Relaxed structures from a DFT study of these cases:
- an O vacancy with added 2 Cl near the interface of amorphous Al2O3 on amorphous InGaZnO4
- an O vacancy near the interface of amorphous Al2O3 on amorphous InGaZnO4

They can include metastable forms and reference structures, such as a clean host or a free molecule. Learned potentials proposed many of the starting structures, and made any amorphous part.

A periodic cell (Al52Cl2Ga20In20O157Zn20, charge +2), relaxed in r2SCAN:
271
Lattice="11 0 0 0 11 0 0 0 25.6374" pbc="T T T"
O 7.564 9.478 0.202
O 0.272 9.918 0.239
Ga 8.311 3.731 0.301
In 2.576 3.934 0.495
Zn 7.033 0.271 0.721
Zn 3.601 0.502 0.684
O 5.676 7.187 0.654
Ga 5.705 5.297 1.036
In 9.393 9.069 1.013
O 8.954 5.312 1.078
In 3.55 7.464 1.106
O 5.881 3.239 1.165
In 10.924 6.141 1.151
O 1.376 7.711 1.168
O 3.855 5.338 1.379
O 9.121 2.636 1.587
O 0.451 0.975 1.737
O 3.167 2.174 1.661
Zn 0.013 2.905 1.66
O 3.277 9.869 1.696
Zn 1.413 9.623 1.847
O 0.921 4.513 2.152
O 8.693 10.658 2.324
O 5.777 0.269 2.362
Ga 5.662 2.105 2.518
O 9.589 7.543 2.524
O 6.371 5.577 2.827
Zn 8.411 5.813 2.913
Ga 10.276 0.322 2.958
O 4.225 7.691 3.092
Ga 2.8 2.012 3.429
Zn 8.776 2.893 3.449
O 0.274 9.73 3.457
In 4.175 9.864 3.559
O 7.065 2.135 3.767
Zn 4.873 4.713 3.819
O 0.976 6.706 3.789
O 4.536 2.694 3.892
Ga 1.229 4.853 3.968
Ga 10.644 7.972 3.984
In 7.288 10.906 4.033
O 1.47 2.955 4.185
O 9.35 4.545 4.202
In 6.002 7.333 4.212
Zn 2.833 7.067 4.291
O 2.891 0.447 4.424
O 9.969 1.424 4.381
O 3.105 5.109 4.533
O 5.927 9.402 4.52
O 7.873 6.874 4.959
Zn 1.436 10.157 4.98
O 2.83 8.849 5.088
O 8.665 9.897 5.28
Ga 5.836 2.474 5.386
O 6.139 4.319 5.403
Zn 0.114 2.791 5.538
O 10.595 8.078 5.803
O 6.708 0.94 5.913
O 0.784 4.783 5.927
In 8.262 4.972 5.895
O 4.864 6.824 5.93
In 9.647 0.39 6.268
In 2.762 4.018 6.361
Zn 2.98 0.892 6.504
In 8.581 8.165 6.549
O 4.313 2.372 6.561
O 0.616 10.649 6.644
Zn 0.216 6.435 6.721
O 1.636 2.296 6.943
In 3.754 8.258 6.868
O 9.834 2.399 6.952
Zn 5.535 5.307 7.05
O 4.135 10.431 7.232
O 9.311 6.241 7.361
O 7.455 4.187 7.648
O 1.683 7.592 7.568
In 6.32 10.767 7.556
O 6.963 8.782 7.74
Ga 0.716 9.178 7.738
O 8.431 0.262 8
O 3.93 4.491 7.997
In 8.134 2.377 8.364
Ga 4.493 2.642 8.478
In 0.328 2.788 8.531
O 10.065 8.917 8.594
O 6.118 1.7 8.655
O 5.912 6.01 8.793
Zn 8.421 5.353 8.946
O 4.073 8.312 8.93
Ga 3.786 10.267 9.101
O 1.875 9.773 9.169
O 3.375 1.224 9.32
O 9.541 3.609 9.427
In 6.141 7.95 9.481
Zn 2.216 7.656 9.606
O 10.847 1.105 9.818
O 1.639 3.665 9.838
In 9.331 10.637 9.777
Ga 4.612 5.314 9.949
O 5.556 10.225 9.882
Ga 9.968 7.746 10.104
Zn 1.552 0.306 10.232
O 4.625 3.45 10.226
O 8.295 6.959 10.152
O 0.496 6.831 10.304
Zn 6.205 1.091 10.539
O 8.145 1.185 10.559
O 3.152 6.305 10.695
Ga 2.96 2.737 10.848
In 9.684 2.41 11.274
Cl 7.3 3.953 11.312
O 5.619 6.511 11.252
O 9.787 9.239 11.268
In 1.271 5.197 11.382
O 2.169 1.273 11.73
O 3.104 9.194 11.674
Zn 4.685 10.298 11.947
Zn 7.427 6.791 11.968
Ga 4.158 7.439 12.024
O 10.661 3.944 12.139
O 5.283 1.068 12.222
O 2.788 3.997 12.185
O 7.945 4.894 12.545
O 5.588 8.7 12.493
O 10.239 1.174 12.925
Ga 9.802 8.94 13.095
Ga 1.066 1.219 13.178
O 8.18 7.963 13.293
O 0.53 8.221 13.386
Ga 2.274 9.063 13.362
O 3.207 7.327 13.567
Cl 5.429 3.881 13.653
O 0.936 5.473 13.69
Ga 6.128 1.403 13.789
Al 0.007 4.019 13.854
O 7.763 2.272 13.987
Zn 3.063 3.793 13.952
Ga 6.609 8.753 13.996
O 1.555 10.709 14.014
Al 7.883 4.059 14.2
O 1.163 2.713 14.284
O 6.558 10.563 14.395
Al 0.701 6.921 14.6
O 9.556 9.959 14.587
O 9.55 4.002 14.848
In 9.313 1.037 14.878
O 7.426 5.545 15.104
O 3.172 9.258 15.129
Al 3.622 7.54 15.404
O 5.775 7.697 15.359
O 10.191 7.218 15.471
O 5.411 1.519 15.558
O 4.078 5.795 15.572
O 3.093 3.489 15.844
O 1.912 6.875 15.843
Al 2.018 10.435 15.768
Al 5.783 5.801 15.91
Al 8.661 6.514 16.048
Al 9.884 8.964 16.022
Al 6.321 0.082 16.101
Al 1.343 2.568 16.174
O 2.247 1.073 16.316
O 10.557 1.983 16.347
Al 2.449 5.197 16.256
O 0.739 4.318 16.401
O 8.247 8.263 16.412
O 0.482 9.676 16.437
O 8.03 0.331 16.46
Al 4.645 2.831 16.506
Al 9.895 3.673 16.729
O 5.787 4.155 16.78
O 5.562 9.771 16.931
Al 6.571 8.25 17.032
O 8.133 2.905 17.24
O 8.98 5.222 17.226
O 6.687 6.417 17.441
O 3.947 7.722 17.388
Al 7.32 4.424 17.64
O 2.731 10.221 17.689
Al 8.01 1.301 17.927
Al 4.183 9.348 17.928
O 4.263 2.033 17.998
O 2.604 5.269 17.996
O 1.542 2.594 18.145
Al 2.634 1.093 18.205
Al 0.966 9.621 18.163
Al 2.765 6.943 18.46
O 6.496 0.643 18.6
O 10.325 3.537 18.574
Al 1.155 4.373 18.628
O 1.402 8.007 18.667
O 10.213 9.141 18.67
O 6.813 8.535 18.793
O 0.901 0.251 18.913
O 9.393 0.928 18.916
Al 10.946 1.869 18.872
O 0.125 5.803 18.911
Al 7.246 6.822 19.235
Al 9.484 5.089 19.29
O 7.507 4.773 19.368
O 8.97 6.867 19.441
Al 10.713 7.481 19.362
Al 5.126 1.562 19.513
O 4.58 9.374 19.689
Al 9.509 10.356 19.736
O 3.374 0.893 19.924
Al 6.404 9.989 19.851
O 3.495 6.797 20.051
O 1.88 4.299 20.376
O 5.978 6.416 20.407
O 6.02 2.834 20.477
O 0.496 1.937 20.588
O 8.007 10.257 20.557
Al 1.008 0.208 20.817
Al 6.178 4.645 20.815
Al 4.882 7.79 20.826
O 5.619 0.387 20.885
O 2.09 9.775 20.892
O 9.825 4.711 20.995
Al 3.781 10.48 21.003
Al 2.978 5.498 21.111
O 0.141 7.482 21.08
O 10.465 10.405 21.166
Al 1.364 3.065 21.535
O 6.245 8.816 21.501
O 4.405 4.583 21.658
Al 6.633 1.684 21.838
Al 1.699 8.189 21.824
Al 0.108 5.791 21.882
O 3.648 8.323 22.066
O 1.882 6.314 22.229
Al 7.632 9.653 22.181
O 8.295 2.358 22.261
O 7.216 4.869 22.317
Al 8.896 4.211 22.423
O 2.734 2.469 22.533
O 1.047 0.453 22.622
O 0.511 4.032 22.69
O 3.922 10.977 22.79
Al 4.178 3.389 22.942
Al 10.639 10.245 22.942
O 7.028 0.134 23.049
O 9.086 9.089 23.034
O 5.643 2.417 23.148
O 9.801 5.933 23.133
O 0.794 8.859 23.318
Al 2.52 0.876 23.356
O 5.039 6.463 23.602
Al 6.591 5.773 23.708
Al 4.152 7.93 23.682
Al 9.284 7.461 23.776
Al 5.393 10.847 23.782
Al 8.724 1.721 23.876
O 10.022 0.549 24.225
O 9.352 3.536 24.218
O 7.586 7.171 24.209
O 5.36 9.144 24.281
Al 0.126 3.961 24.364
O 4.083 3.492 24.708
O 2.843 8.054 24.824
O 2.189 0.535 25.01
Al 5.741 2.655 25.026
Al 1.054 8.388 25.039
O 6.702 4.611 25.083
O 7.531 1.969 25.191
O 1.022 5.187 25.224
O 10.274 7.657 25.242
Al 6.548 8.22 25.207
O 5.24 0.827 25.266
O 0.653 2.604 25.365
Al 0.478 0.759 25.506

A periodic cell (Al52Cl2Ga20In20O157Zn20, charge +2), relaxed in r2SCAN:
271
Lattice="11 0 0 0 11 0 0 0 25.6374" pbc="T T T"
O 0.269 9.903 0.227
Ga 8.283 3.708 0.29
O 7.535 9.453 0.263
O 5.521 7.109 0.359
In 2.56 3.899 0.455
Zn 6.995 0.266 0.721
Zn 3.593 0.504 0.666
Ga 5.67 5.277 0.969
O 8.894 5.311 1.034
In 9.397 9.086 1.029
O 5.924 3.259 1.132
In 3.496 7.439 1.099
In 10.897 6.121 1.181
O 1.351 7.704 1.165
O 3.827 5.298 1.381
O 3.143 2.186 1.629
O 9.105 2.63 1.579
Zn 10.996 2.881 1.638
O 3.29 9.823 1.612
O 0.44 0.957 1.727
Zn 1.422 9.646 1.844
O 0.878 4.479 2.182
O 5.768 0.31 2.343
O 8.702 10.67 2.343
Ga 5.692 2.146 2.515
O 9.577 7.544 2.509
O 6.339 5.64 2.737
Zn 8.372 5.827 2.88
Ga 10.284 0.327 2.992
O 4.233 7.686 3.046
Ga 2.792 2.035 3.411
Zn 8.8 2.897 3.45
O 0.286 9.739 3.459
In 4.185 9.891 3.491
Zn 4.818 4.758 3.743
O 0.946 6.709 3.735
O 7.078 2.16 3.765
O 4.528 2.734 3.852
Ga 1.199 4.863 3.987
Ga 10.642 7.989 3.966
In 7.28 10.956 4.046
O 9.342 4.577 4.163
Zn 2.792 7.098 4.221
In 5.986 7.34 4.199
O 2.889 0.422 4.252
O 1.537 2.988 4.299
O 10.011 1.46 4.407
O 5.944 9.409 4.437
O 3.083 5.168 4.539
O 7.867 6.888 4.907
O 2.816 8.857 5.018
Zn 1.492 10.249 4.964
O 6.088 4.364 5.324
O 8.675 10 5.304
Ga 5.75 2.524 5.394
Zn 0.117 2.836 5.617
O 10.544 8.1 5.775
O 6.602 0.982 5.894
O 0.748 4.855 5.936
In 8.251 4.986 5.852
O 4.891 6.848 5.937
In 9.672 0.453 6.332
In 2.737 4.068 6.368
In 8.536 8.218 6.485
O 4.227 2.434 6.589
Zn 0.141 6.492 6.734
O 0.7 10.727 6.66
In 3.734 8.29 6.789
Zn 2.827 0.96 6.941
O 9.806 2.458 7.012
Zn 5.539 5.301 7.002
O 1.549 2.451 7.092
O 4.102 10.406 7.207
O 9.209 6.295 7.369
O 7.412 4.129 7.53
O 1.64 7.654 7.539
O 6.871 8.844 7.59
In 6.264 10.844 7.554
Ga 0.744 9.27 7.791
O 8.38 0.309 8.027
O 3.94 4.571 8.036
In 8.083 2.411 8.43
Ga 4.412 2.683 8.545
O 10.072 9.049 8.58
O 6.04 1.745 8.711
In 0.227 2.973 8.672
O 6.058 5.944 8.762
Zn 8.165 5.447 8.887
O 4.049 8.248 8.86
O 3.288 1.155 9.066
Ga 3.771 10.199 9.091
In 6.128 7.973 9.316
O 1.878 9.795 9.257
O 9.383 3.675 9.531
Zn 2.165 7.588 9.517
O 10.834 1.195 9.827
In 9.334 10.735 9.816
O 1.663 3.816 9.893
Ga 4.573 5.362 9.86
O 5.498 10.211 9.906
Zn 1.612 0.532 10.123
O 8.176 7.323 10.065
Ga 9.936 7.885 10.085
O 0.403 6.87 10.245
O 4.534 3.492 10.302
Zn 6.146 1.194 10.599
O 8.085 1.252 10.577
O 3.091 6.321 10.662
Ga 2.89 3.022 11.111
O 5.546 6.644 11.086
O 9.841 9.336 11.298
In 9.578 2.416 11.431
In 1.161 5.319 11.445
Cl 8.441 5.359 11.622
O 2.249 1.393 11.707
O 3.2 9.168 11.778
Zn 7.204 7.357 11.912
Ga 4.141 7.483 11.959
Zn 4.839 10.236 11.972
O 10.963 3.689 12.133
O 5.366 1.003 12.316
O 8.259 3.921 12.436
O 2.674 4.213 12.453
O 5.729 8.643 12.601
O 10.275 1.062 12.934
Ga 9.865 9.058 13.137
Ga 1.117 1.302 13.164
Cl 5.619 3.927 13.41
O 8.248 8.085 13.356
O 0.598 8.285 13.427
Ga 2.263 9.158 13.38
O 0.604 5.617 13.603
O 3.405 7.071 13.56
Zn 3.631 5.061 13.771
Ga 6.15 1.267 13.935
Al 0.096 3.981 13.864
O 1.669 10.8 14.023
O 7.77 2.134 14.159
Al 7.953 3.914 14.244
Ga 6.702 8.793 14.185
O 1.098 2.645 14.393
O 6.534 10.536 14.627
Al 0.661 6.97 14.653
O 9.638 9.978 14.673
O 9.63 3.875 14.87
In 9.442 1.044 14.965
O 7.52 5.507 15.03
O 3.148 9.16 15.075
Al 3.684 7.494 15.446
O 5.771 7.64 15.402
O 5.399 1.508 15.633
O 4.16 5.723 15.58
O 10.229 7.281 15.603
O 1.986 6.753 15.752
Al 2.076 10.428 15.79
O 3.101 3.489 15.897
Al 5.89 5.74 15.883
Al 8.694 6.513 16.052
Al 1.464 2.56 16.182
Al 9.874 9.02 16.156
Al 2.465 5.107 16.323
Al 6.362 0.17 16.407
O 2.322 1.04 16.379
O 8.202 8.257 16.389
O 0.553 9.653 16.445
O 8.181 0.234 16.521
O 10.65 1.922 16.535
Al 4.608 2.82 16.532
O 0.764 4.306 16.469
Al 9.978 3.661 16.737
O 5.861 4.096 16.714
O 5.576 9.722 17.009
O 8.247 2.904 17.146
Al 6.555 8.2 17.065
O 9.031 5.211 17.209
O 6.74 6.344 17.415
O 3.96 7.66 17.416
Al 7.383 4.368 17.595
O 2.772 10.15 17.691
Al 8.127 1.336 17.88
Al 4.213 9.285 18
O 4.213 2.092 18.069
O 2.638 5.257 18.06
O 6.466 0.889 18.231
Al 2.668 1.072 18.247
O 1.582 2.572 18.198
Al 1.037 9.57 18.165
O 10.339 3.515 18.602
Al 1.174 4.33 18.648
Al 2.841 6.901 18.581
O 10.225 9.092 18.591
O 1.44 7.946 18.696
Al 10.959 1.824 18.777
O 6.786 8.407 18.821
O 0.908 0.207 18.894
O 0.151 5.762 18.943
O 9.381 0.904 18.99
Al 7.261 6.716 19.218
O 7.543 4.692 19.332
Al 9.51 5.042 19.288
Al 10.723 7.431 19.344
Al 5.183 1.487 19.447
O 8.982 6.818 19.422
O 4.576 9.301 19.737
Al 9.493 10.284 19.698
O 3.45 0.742 19.935
Al 6.351 9.678 20.025
O 3.543 6.726 20.196
O 1.852 4.254 20.413
O 6.03 6.304 20.415
O 6.031 2.785 20.457
O 8.024 9.993 20.514
O 0.466 1.892 20.557
O 5.879 0.34 20.719
Al 0.938 0.175 20.783
Al 6.212 4.55 20.778
O 1.942 9.686 20.817
O 9.808 4.69 21.009
Al 3.641 10.242 20.996
O 0.095 7.439 21.083
Al 2.949 5.404 21.172
Al 4.949 7.473 21.239
O 10.4 10.378 21.165
Al 1.309 3.005 21.531
O 6.253 8.719 21.617
O 4.404 4.498 21.678
Al 6.694 1.632 21.754
Al 1.633 8.141 21.82
Al 0.082 5.753 21.881
O 3.572 8.469 22.071
O 8.313 2.338 22.244
Al 7.686 9.599 22.203
O 7.205 4.816 22.303
O 1.857 6.288 22.251
Al 8.888 4.179 22.432
O 2.69 2.413 22.517
O 1.044 0.382 22.589
O 0.489 3.993 22.698
O 3.95 10.977 22.703
Al 4.175 3.254 22.888
Al 10.632 10.209 22.936
O 7.098 0.102 23.032
O 5.627 2.256 23.104
O 5.082 6.697 23.06
O 9.107 9.052 23.086
O 9.789 5.894 23.159
Al 2.517 0.815 23.308
O 0.774 8.821 23.323
Al 6.525 5.811 23.599
Al 4.12 8.069 23.683
Al 5.417 10.943 23.721
Al 9.269 7.416 23.804
Al 8.711 1.683 23.856
O 10.026 0.533 24.214
O 9.332 3.509 24.224
O 7.536 7.179 24.165
O 5.348 9.228 24.282
Al 0.099 3.95 24.369
O 4.088 3.474 24.648
O 2.815 7.993 24.804
O 2.189 0.509 24.972
Al 5.741 2.659 24.991
O 6.587 4.63 24.968
Al 1.024 8.357 25.042
O 7.518 1.969 25.167
O 0.997 5.169 25.245
Al 6.532 8.258 25.171
O 5.235 0.841 25.258
O 10.247 7.633 25.268
O 0.654 2.587 25.354
Al 0.479 0.741 25.489

A periodic cell (Al52Cl2Ga20In20O157Zn20, charge +1, net moment 1 μB), relaxed in r2SCAN:
271
Lattice="11 0 0 0 11 0 0 0 25.6374" pbc="T T T"
O 7.579 9.489 0.203
O 0.283 9.923 0.242
Ga 8.308 3.751 0.307
In 2.576 3.941 0.498
Zn 7.023 0.275 0.715
Zn 3.592 0.519 0.689
O 5.693 7.195 0.653
Ga 5.701 5.304 1.044
In 9.407 9.079 1.03
O 8.97 5.327 1.087
In 3.565 7.492 1.095
O 5.869 3.239 1.165
In 10.944 6.148 1.182
O 1.385 7.72 1.162
O 3.851 5.362 1.349
O 3.125 2.189 1.646
O 9.099 2.65 1.592
Zn 10.994 2.901 1.645
O 3.311 9.838 1.645
O 0.437 0.978 1.736
Zn 1.441 9.636 1.853
O 0.923 4.484 2.168
O 5.802 0.278 2.346
O 8.727 10.648 2.359
Ga 5.719 2.11 2.535
O 9.604 7.558 2.537
O 6.382 5.566 2.828
Zn 8.43 5.82 2.929
Ga 10.31 0.31 2.997
O 4.242 7.688 3.083
Ga 2.812 2.007 3.426
Zn 8.8 2.883 3.47
O 0.32 9.733 3.476
In 4.203 9.864 3.535
O 0.975 6.702 3.741
O 7.098 2.113 3.791
O 4.552 2.686 3.876
Zn 4.895 4.704 3.851
Ga 1.245 4.855 3.976
Ga 10.671 7.987 3.996
In 7.316 10.907 4.06
O 9.366 4.544 4.208
In 6.022 7.319 4.204
O 2.904 0.399 4.288
O 1.545 2.971 4.279
Zn 2.826 7.079 4.256
O 10.017 1.438 4.403
O 3.123 5.137 4.527
O 5.972 9.379 4.464
O 7.899 6.869 4.958
Zn 1.517 10.203 4.995
O 2.85 8.824 5.088
O 8.706 9.94 5.329
Ga 5.775 2.439 5.42
O 6.137 4.275 5.407
Zn 0.105 2.842 5.581
O 10.611 8.087 5.811
O 6.642 0.906 5.917
O 0.793 4.826 5.918
In 8.287 4.968 5.909
O 4.928 6.8 5.938
In 9.685 0.437 6.324
In 2.765 4.002 6.335
O 4.236 2.346 6.566
In 8.592 8.18 6.56
Zn 0.208 6.449 6.749
O 0.696 10.684 6.673
Zn 2.861 0.891 6.898
In 3.793 8.217 6.858
O 1.559 2.38 7.033
O 9.79 2.459 6.964
Zn 5.563 5.268 7.062
O 4.153 10.351 7.202
O 9.307 6.256 7.387
O 7.447 4.209 7.634
O 1.698 7.593 7.574
In 6.314 10.788 7.609
O 6.982 8.804 7.767
Ga 0.751 9.192 7.76
O 8.425 0.315 8.027
O 3.933 4.486 7.995
In 8.107 2.422 8.42
Ga 4.413 2.652 8.525
In 0.297 2.893 8.625
O 10.078 8.957 8.578
O 6.067 1.747 8.669
O 5.907 6.01 8.798
O 4.104 8.264 8.944
O 3.284 1.123 9.047
Zn 8.352 5.358 8.993
Ga 3.796 10.189 9.077
O 1.883 9.759 9.217
O 9.535 3.657 9.465
In 6.202 7.94 9.512
Zn 2.216 7.619 9.585
O 10.861 1.16 9.812
In 9.393 10.681 9.792
O 1.643 3.78 9.915
O 5.518 10.266 9.9
Ga 4.611 5.335 9.952
Zn 1.62 0.469 10.11
O 8.268 7.016 10.138
Ga 9.94 7.787 10.088
O 4.462 3.461 10.282
O 0.464 6.86 10.28
O 8.133 1.108 10.6
Zn 6.199 1.199 10.566
O 3.161 6.328 10.72
Cl 7.155 3.841 10.963
Ga 2.873 2.974 11.105
O 5.654 6.544 11.261
O 9.825 9.257 11.27
In 9.472 2.482 11.381
In 1.14 5.269 11.43
O 2.223 1.353 11.703
O 3.09 9.184 11.731
Zn 4.666 10.366 11.937
Zn 7.508 6.589 11.998
Ga 4.198 7.531 11.962
O 5.268 1.121 12.235
O 10.822 3.734 12.152
O 2.635 4.16 12.454
O 5.569 8.777 12.476
O 8.349 4.982 12.636
O 10.213 1.101 12.888
Ga 1.046 1.313 13.122
Ga 9.768 8.997 13.097
O 8.173 7.981 13.256
Ga 2.184 9.155 13.336
O 0.523 8.275 13.444
O 3.374 7.124 13.545
Cl 5.545 3.956 13.587
O 0.66 5.595 13.626
Zn 3.548 5.148 13.702
Ga 6.165 1.406 13.777
O 7.793 2.286 13.941
Al 0.024 4.003 13.876
Ga 6.619 8.754 13.954
O 1.574 10.802 13.986
Al 7.944 4.106 14.14
O 1.034 2.654 14.361
O 6.553 10.559 14.38
O 9.541 9.981 14.613
Al 0.628 6.96 14.654
In 9.382 1.091 14.887
O 9.566 3.921 14.901
O 3.094 9.199 15.037
O 7.469 5.556 15.135
O 5.754 7.697 15.341
Al 3.654 7.538 15.405
O 5.444 1.542 15.534
O 4.117 5.764 15.56
O 10.19 7.261 15.597
Al 2.015 10.46 15.731
O 1.954 6.794 15.763
O 3.077 3.494 15.876
Al 5.839 5.785 15.917
Al 6.331 0.091 16.074
Al 1.416 2.585 16.142
Al 8.65 6.534 16.117
Al 9.852 9.016 16.071
O 2.282 1.066 16.326
Al 2.438 5.117 16.275
O 8.039 0.332 16.446
O 0.726 4.322 16.434
O 8.212 8.295 16.415
O 0.492 9.697 16.41
O 10.587 1.943 16.487
Al 4.61 2.838 16.462
Al 9.915 3.655 16.75
O 5.793 4.151 16.777
O 5.544 9.787 16.906
Al 6.548 8.266 17.019
O 8.14 2.881 17.279
O 8.974 5.205 17.26
O 6.689 6.438 17.436
O 3.94 7.725 17.36
Al 7.321 4.381 17.652
O 2.742 10.2 17.658
Al 8.02 1.271 17.929
Al 4.192 9.35 17.934
O 4.305 2.011 17.974
O 2.604 5.28 18.007
Al 0.982 9.627 18.128
Al 2.659 1.104 18.186
O 1.576 2.599 18.155
Al 2.763 6.947 18.456
O 6.515 0.608 18.62
O 10.338 3.542 18.595
Al 1.149 4.365 18.624
O 1.4 8.011 18.638
O 10.206 9.142 18.618
Al 10.957 1.85 18.787
O 6.786 8.539 18.786
O 0.917 0.238 18.893
O 9.398 0.908 18.922
O 0.126 5.81 18.908
Al 7.236 6.825 19.227
Al 9.485 5.094 19.274
Al 10.713 7.485 19.34
O 7.489 4.783 19.37
O 8.964 6.881 19.421
Al 5.141 1.558 19.499
O 4.577 9.376 19.69
Al 9.514 10.341 19.725
Al 6.409 9.998 19.848
O 3.389 0.893 19.906
O 3.49 6.808 20.047
O 1.864 4.309 20.381
O 5.973 6.424 20.408
O 0.495 1.931 20.547
O 6.024 2.834 20.473
O 8.017 10.232 20.556
Al 1.005 0.212 20.792
Al 6.176 4.65 20.813
Al 4.88 7.796 20.828
O 5.622 0.389 20.889
O 2.097 9.783 20.89
O 9.81 4.734 20.989
Al 3.783 10.492 20.997
Al 2.97 5.502 21.105
O 0.146 7.493 21.059
O 10.477 10.38 21.148
Al 1.342 3.057 21.517
O 6.239 8.819 21.506
O 4.401 4.587 21.65
Al 6.632 1.688 21.839
Al 1.699 8.197 21.821
Al 0.103 5.798 21.867
O 3.645 8.32 22.066
O 1.874 6.317 22.225
Al 7.63 9.651 22.183
O 8.295 2.362 22.263
O 7.214 4.873 22.319
Al 8.896 4.217 22.42
O 2.724 2.476 22.52
O 1.037 0.464 22.603
O 0.488 4.023 22.681
O 3.915 10.982 22.785
Al 4.171 3.391 22.934
Al 10.64 10.25 22.93
O 7.024 0.134 23.047
O 9.088 9.093 23.033
O 5.639 2.424 23.142
O 9.809 5.946 23.131
Al 2.509 0.883 23.346
O 0.792 8.865 23.315
O 5.041 6.464 23.598
Al 6.594 5.778 23.713
Al 4.157 7.93 23.68
Al 9.291 7.469 23.784
Al 5.386 10.85 23.778
Al 8.724 1.731 23.88
O 10.019 0.55 24.219
O 9.341 3.55 24.22
O 7.59 7.179 24.206
O 5.364 9.147 24.28
Al 0.118 3.968 24.361
O 4.078 3.495 24.699
O 2.84 8.052 24.808
O 2.183 0.545 25
Al 5.732 2.655 25.026
Al 1.055 8.394 25.04
O 6.705 4.622 25.091
O 7.524 1.972 25.188
O 1.016 5.184 25.235
O 10.278 7.664 25.249
Al 6.561 8.231 25.21
O 5.229 0.832 25.256
O 0.63 2.602 25.356
Al 0.473 0.761 25.507
